Relaxed surfaces of CoF2 (Pa-3)

Miller indices refer to the conventional cell with roughly a = 5.0 Å. A slab's termination, or an adsorbate's site, needn't be the most stable one. Unless it was free, the lattice is the bulk crystal's, which may come from another functional.

A (111) slab (16 Co and 32 F atoms), relaxed in r2SCAN:
48
Lattice="7.1066 0 0 -3.5456 6.1664 0 0 0 24.6893" pbc="T T F"
F -0.617 2.393 7.036
F 1.802 4.401 7.022
F -1.138 5.496 7.037
F 3.566 2.045 7.671
Co 0.016 4.094 7.867
Co 1.882 0.887 8.037
Co 5.403 1.161 8.041
Co 3.406 4.076 8.038
F 3.57 6.142 8.026
F 1.275 2.653 8.905
F -1.867 3.718 8.914
F 0.645 5.914 8.907
F 1.799 0.285 9.97
F 5.971 1.371 9.981
F 2.937 4.439 9.983
F 3.572 2.025 10.834
F 0.019 4.095 10.829
Co 1.774 3.02 10.873
Co -1.781 3.098 10.872
Co -3.53 6.142 10.935
Co 0.069 6.145 10.871
F 0.624 1.685 11.892
F -2.36 4.771 11.892
F 1.8 5.803 11.902
F 2.968 0.315 12.797
F 5.352 2.363 12.787
F 2.406 3.395 12.797
Co -0.023 2.022 13.818
Co 3.577 2.024 13.755
Co -1.727 5.147 13.816
Co 1.828 5.068 13.818
F 0.028 4.072 13.86
F -3.526 6.142 13.855
F 4.728 0.629 14.708
F 1.793 1.715 14.719
F 4.216 3.727 14.706
F -0.598 2.253 15.782
F 1.913 4.448 15.775
F -1.229 5.514 15.784
Co 5.295 0.839 16.648
Co 1.71 1.113 16.652
F 3.583 2.024 16.663
Co 3.746 4.09 16.651
Co 0.031 4.072 16.823
F -3.519 6.121 17.018
F 1.184 2.671 17.652
F -1.756 3.766 17.667
F 0.663 5.774 17.653

A (201) slab (20 Co and 40 F atoms), relaxed in r2SCAN:
60
Lattice="5.0397 0 0 0 11.2438 0 0 0 24.8654" pbc="T T F"
F 1.511 10.078 7.006
F 1.301 4.574 7.132
F 3.307 1.403 7.195
Co 2.251 2.955 7.578
Co 0.267 8.91 7.833
F 3.663 7.911 7.874
F 0.978 1.417 8.125
Co 2.473 11.222 8.302
F 4.015 3.65 8.39
F 1.079 7.149 8.357
Co 0.188 5.282 8.605
F 4.197 10.264 8.834
F 1.447 3.555 9.405
F 1.606 9.593 9.487
Co 4.908 2.213 9.57
F 3.516 5.862 9.625
Co 2.634 7.713 9.562
F 3.217 1.177 9.917
F 0.938 5.706 10.474
F 0.774 0.755 10.737
F 4.283 8.233 10.697
Co 0.01 10.128 10.707
Co 2.531 4.525 10.859
F 4.191 3.396 11.115
F 1.783 7.862 11.47
Co 2.479 1.136 11.835
F 3.372 10.512 11.792
F 1.668 3.016 11.95
Co 0.072 6.793 11.927
F 3.415 5.673 12.3
F 0.894 10.104 12.562
F 4.188 1.515 12.911
Co 2.591 8.984 12.937
Co 4.999 3.395 13.028
F 0.854 5.262 13.068
F 4.303 7.916 13.393
F 1.671 1.138 13.747
Co 0.012 0.009 14.006
F 3.294 3.776 14.125
Co 2.53 5.646 14.157
F 1.764 7.542 14.165
F 3.456 10.073 14.388
F 0.698 3.356 14.944
F 0.996 9.912 15.237
Co 2.388 2.32 15.295
Co 0.115 8.061 15.301
F 4.126 6.182 15.376
F 3.967 0.978 15.458
F 1.678 5.512 16.03
Co 2.707 10.493 16.258
F 1.495 0.88 16.471
F 3.6 8.626 16.504
Co 4.994 4.554 16.561
F 3.499 3.115 16.738
Co 2.787 6.866 17.032
F 1.144 7.865 16.989
Co 4.771 1.576 17.285
F 0.79 3.128 17.665
F 3.821 11.201 17.73
F 4.032 5.698 17.857

A (221) slab (28 Co and 56 F atoms), relaxed in r2SCAN with the first 33 atoms held:
84
Lattice="7.113 0 0 3.5424 10.6712 0 0 0 26.3273" pbc="T T F"
F 1.802 2.956 10.934
Co 5.356 10.079 10.932
Co 8.912 10.079 10.932
F 8.321 5.524 11.215
F 3.573 9.097 11.219
F 6.55 0.994 11.5
Co 3.585 7.115 11.77
Co 7.141 7.115 11.77
F 4.19 2.565 12.04
F 3.597 5.134 12.321
F 5.962 8.706 12.325
F 1.826 0.604 12.605
Co 1.814 4.151 12.608
Co 5.37 4.151 12.608
F 8.915 7.699 12.611
F 7.143 3.169 12.896
F 8.321 10.267 12.892
F 6.55 5.737 13.177
Co 3.599 1.187 13.446
Co 7.155 1.187 13.446
F 4.19 7.308 13.716
F 2.419 2.778 14.001
F 3.597 9.877 13.997
F 5.372 1.771 14.288
F 1.826 5.347 14.282
Co 5.37 8.894 14.285
Co 8.927 8.894 14.285
F 4.779 4.339 14.568
F 7.143 7.912 14.572
F 6.55 10.48 14.853
Co 3.599 5.93 15.123
Co 7.155 5.93 15.123
F 0.648 1.38 15.393
F 4.234 9.304 6.882
F 6.878 1.002 7.297
F 7.191 9.837 7.344
Co 1.595 0.123 7.722
Co 5.045 0.577 7.763
F 8.881 7.264 7.75
F 4.731 6.593 7.855
F 3.182 1.486 8.038
Co 3.544 8.109 8.267
Co 7.274 8.196 8.45
F 7.775 3.794 8.722
F 9.371 9.729 8.924
F 7.003 6.303 9.087
F 5.426 9.02 9.127
F 3.492 4.266 9.25
Co 8.823 5.36 9.213
F 5.354 1.844 9.304
Co 5.164 5.432 9.331
F 1.188 0.813 9.586
F 3.057 6.804 9.842
Co 3.519 2.335 10.026
Co 7.138 2.447 10.061
F 7.715 8.487 10.399
F 3.601 0.371 10.613
F 5.876 4.028 10.615
F 5.356 6.571 10.995
F 9.603 7.523 15.619
F 7.101 4.013 15.774
Co 1.765 2.924 16.035
Co 5.376 2.926 16.019
F 5.379 6.45 15.986
F 8.889 9.894 16.06
F 3.564 2.042 16.242
F 4.853 9.013 16.289
F 2.955 4.58 16.501
Co 3.633 0.086 16.803
Co 0.117 0.054 16.935
F 7.817 6.414 17.025
F 5.816 1.424 17.247
Co 9.063 8.064 17.477
F 1.935 0.534 17.607
Co 5.61 7.657 17.607
F 7.205 8.897 17.728
F 1.105 3.238 17.895
F 5.285 4.149 17.866
F 3.692 6.958 17.96
Co 7.276 4.863 18.307
Co 3.577 5.017 18.3
F 10.122 9.446 18.294
F 6.155 6.361 18.965
F 1.945 5.313 19.21

A (311) slab (28 Co and 56 F atoms), relaxed in r2SCAN:
84
Lattice="7.1207 0 0 -3.5411 11.8018 0 0 0 25.1125" pbc="T T F"
F -1.815 10.913 7.141
F 3.184 4.576 7.245
F -0.29 8.834 7.929
F 5.491 3.085 7.987
F 3.944 0.762 8.145
F 4.663 6.861 8.084
Co 4.924 4.919 8.164
Co 1.684 5.222 8.191
Co -0.09 10.711 8.185
F -0.223 5.659 8.323
Co 3.838 10.917 8.305
F 1.784 7.233 8.539
F -0.04 1.008 8.724
F 1.937 10.535 8.872
Co -0.118 7.488 9.321
Co 5.187 1.723 9.356
F 1.128 3.656 9.376
F 4.157 9.379 9.485
Co 3.535 7.449 9.563
F -1.51 11.517 9.612
Co 1.568 1.734 9.701
F 3.121 5.443 9.66
F 3.401 2.527 10.074
F 5.359 4.43 10.169
F 0.021 9.399 10.41
F -1.747 7.398 10.564
F 4.711 0.373 10.921
F -0.46 2.265 10.925
F 0.625 6.234 10.928
Co 0.033 4.286 11.025
Co -1.803 10.067 11.03
Co 1.79 10.216 10.971
F 2.373 8.233 11.06
Co 3.611 4.242 11.172
F 3.568 11.084 11.486
F 1.77 1.298 11.671
F 1.782 4.042 12.075
F 3.568 6.057 12.151
F -2.419 8.903 12.546
F -0.638 10.916 12.493
Co -0.006 1.048 12.556
Co 3.554 1.048 12.556
F 4.205 2.982 12.62
F -1.135 4.995 12.566
Co -1.777 6.949 12.556
Co 1.783 6.949 12.556
F -0.001 7.841 12.961
F 1.785 9.856 13.038
F 5.338 0.797 13.442
F -0.001 2.813 13.627
Co -0.044 9.655 13.941
Co 1.776 3.681 14.141
Co 5.37 3.83 14.083
F 1.194 5.664 14.052
Co 3.534 9.612 14.088
F 2.397 1.722 14.192
F 2.942 7.664 14.185
F -3.094 11.632 14.188
F -1.807 6.499 14.548
F 3.546 4.498 14.702
F -1.792 9.468 14.944
F 0.166 11.371 15.038
Co 5.54 0.361 15.411
F 5.077 2.38 15.501
Co 0.032 6.448 15.549
F 0.445 8.455 15.452
F -0.591 4.519 15.627
F 2.439 10.241 15.737
Co 1.921 0.373 15.757
Co 3.685 6.409 15.792
F 1.63 3.362 16.241
F 0.027 1.088 16.389
F 1.783 6.664 16.574
Co -0.271 2.981 16.807
F 3.79 8.238 16.789
Co 3.656 3.186 16.927
Co 1.883 8.676 16.921
Co -1.357 8.978 16.948
F 3.164 1.333 16.968
F -1.096 7.037 17.028
F -1.924 10.812 17.125
F 3.857 5.064 17.183
F 0.383 9.321 17.867
F 5.381 2.985 17.972
